Relaxed surfaces of CaIrO3 (Pnma)

Miller indices refer to the conventional cell with roughly a = 7.0 Å, b = 3.1 Å, c = 10.7 Å. A slab's termination, or an adsorbate's site, needn't be the most stable one. Unless it was free, the lattice is the bulk crystal's, which may come from another functional.

A (101) slab (8 Ca, 8 Ir and 24 O atoms, net moment 1.4 μB), relaxed in r2SCAN:
40
Lattice="3.1973 0 0 0 12.786 0 0 0 26.5337" pbc="T T F"
O 2.398 1.237 7.674
Ca 0.799 2.754 8.433
O 0.799 5.096 8.443
O 0.799 11.564 8.575
Ir 2.398 12.733 9.042
Ca 2.398 9.849 9.55
Ir 2.398 5.307 9.621
O 2.398 7.449 9.684
O 0.799 0.929 9.865
O 2.398 3.368 10.014
O 0.799 5.466 10.903
O 2.398 11.822 10.92
Ir 0.799 7.489 11.016
O 0.799 9.496 11.088
Ir 0.799 0.066 11.718
Ca 0.799 3.18 11.881
O 2.398 1.138 12.29
O 2.398 7.451 12.257
Ca 2.398 9.984 12.857
O 2.398 4.396 13.161
O 0.799 11.783 13.373
Ca 0.799 6.195 13.677
O 0.799 2.255 14.243
O 0.799 8.728 14.277
Ca 2.398 0.213 14.653
Ir 2.398 3.327 14.816
O 2.398 6.683 15.445
Ir 2.398 8.69 15.518
O 0.799 4.357 15.613
O 2.398 10.713 15.631
O 0.799 0.025 16.52
O 2.398 2.464 16.669
O 0.799 8.731 16.85
Ir 0.799 10.872 16.913
Ca 0.799 6.33 16.984
Ir 0.799 3.447 17.492
O 2.398 4.615 17.958
Ca 2.398 0.639 18.1
O 2.398 11.083 18.091
O 0.799 2.156 18.86

A (100) slab (8 Ca, 8 Ir and 24 O atoms), relaxed in r2SCAN:
40
Lattice="3.1973 0 0 0 10.9589 0 0 0 29.2472" pbc="T T F"
O 0.799 5.453 7.386
O 2.398 3.039 7.992
Ir 2.398 4.857 8.37
Ca 0.799 2.151 9.433
O 0.799 4.471 9.614
O 2.398 6.652 9.618
O 0.799 10.886 10.581
Ca 2.398 8.903 10.692
Ir 0.799 6.073 10.802
O 2.398 2.449 11.03
Ir 2.398 0.599 11.762
O 2.398 5.414 11.835
O 0.799 7.778 11.828
Ca 0.799 3.569 12.575
O 0.799 1.146 12.92
O 2.398 9.766 12.87
Ca 2.398 7.357 13.605
Ir 0.799 10.355 14.017
O 0.799 5.517 14.184
O 2.398 3.138 14.307
O 0.799 8.618 14.939
O 2.398 0.037 15.062
Ir 2.398 4.875 15.229
Ca 0.799 1.877 15.641
O 2.398 6.625 16.327
O 0.799 4.286 16.376
Ca 2.398 9.048 16.671
O 2.398 2.298 17.418
O 0.799 10.893 17.411
Ir 0.799 6.078 17.484
O 0.799 7.928 18.217
Ir 2.398 0.594 18.444
Ca 0.799 3.424 18.554
O 2.398 5.406 18.665
O 0.799 1.173 19.628
O 2.398 9.95 19.632
Ca 2.398 7.63 19.813
Ir 0.799 10.336 20.876
O 0.799 8.518 21.255
O 2.398 10.932 21.861

A (203) slab (20 Ca, 20 Ir and 60 O atoms, net moment 2.2 μB), relaxed in r2SCAN:
100
Lattice="3.1973 0 0 0 29.5101 0 0 0 28.4799" pbc="T T F"
O 2.398 0.675 7.634
O 0.799 4.606 7.679
Ca 0.799 2.302 8.1
O 2.398 7.09 8.576
Ir 2.398 5.03 8.789
O 2.398 11.772 8.912
O 2.398 14.21 9.035
O 0.799 27.942 8.984
Ir 0.799 12.899 9.163
Ir 2.398 29.177 9.223
Ca 0.799 15.917 9.361
O 2.398 3.201 9.546
O 0.799 9.348 9.618
O 0.799 0.785 9.844
Ir 0.799 7.535 9.768
O 2.398 17.522 9.837
O 0.799 5.517 9.986
O 0.799 21.545 10.05
Ca 2.398 26.448 10.265
Ca 0.799 19.221 10.532
O 2.398 24.118 10.832
Ca 2.398 10.484 10.921
O 2.398 7.612 11.017
O 0.799 12.383 11.038
Ir 2.398 21.994 11.161
O 2.398 28.645 11.242
Ca 0.799 3.42 11.392
O 0.799 15.385 11.486
Ir 0.799 0.302 11.828
Ir 2.398 16.666 11.788
O 0.799 26.395 11.841
O 2.398 20.171 11.919
Ir 0.799 24.407 12.134
O 2.398 1.458 12.176
Ca 2.398 13.764 12.342
O 0.799 17.835 12.318
O 2.398 4.855 12.396
O 0.799 22.4 12.388
O 0.799 9.354 12.624
Ca 0.799 6.735 12.729
O 2.398 11.584 13.335
O 2.398 24.605 13.362
Ca 2.398 27.218 13.48
O 0.799 29.085 13.656
O 2.398 16.096 13.768
Ca 0.799 20.348 13.789
O 0.799 2.918 13.855
Ir 2.398 9.561 13.85
Ir 2.398 4.079 14.199
O 0.799 13.705 14.19
O 2.398 7.666 14.29
Ir 0.799 17.292 14.281
Ir 0.799 11.81 14.63
O 2.398 18.453 14.625
Ca 2.398 1.023 14.691
O 0.799 5.274 14.712
O 2.398 21.796 14.824
Ca 0.799 23.662 15
O 0.799 9.787 15.145
O 0.799 26.276 15.118
Ca 2.398 14.636 15.751
O 2.398 12.017 15.856
Ca 0.799 7.607 16.138
O 0.799 16.515 16.084
O 2.398 28.481 16.092
O 2.398 3.535 16.161
O 0.799 19.913 16.304
Ir 2.398 26.473 16.345
O 0.799 1.2 16.561
O 2.398 24.485 16.638
Ir 0.799 4.705 16.692
Ir 2.398 21.069 16.652
O 2.398 5.986 16.994
Ca 2.398 17.95 17.088
O 0.799 22.236 17.238
Ir 0.799 28.887 17.319
O 2.398 8.988 17.441
O 0.799 13.759 17.462
Ca 0.799 10.887 17.559
O 0.799 26.763 17.648
Ca 2.398 2.149 17.947
Ca 0.799 24.433 18.215
O 2.398 29.336 18.43
O 2.398 15.854 18.494
O 0.799 3.849 18.643
O 2.398 20.586 18.636
Ir 2.398 13.835 18.711
O 2.398 12.023 18.861
O 0.799 18.17 18.933
Ca 2.398 5.454 19.119
Ir 2.398 8.471 19.317
Ir 0.799 21.704 19.257
O 0.799 7.16 19.445
O 2.398 22.939 19.495
O 0.799 9.599 19.568
Ir 0.799 16.34 19.691
O 0.799 14.281 19.904
Ca 2.398 19.069 20.38
O 2.398 16.765 20.801
O 0.799 20.696 20.845
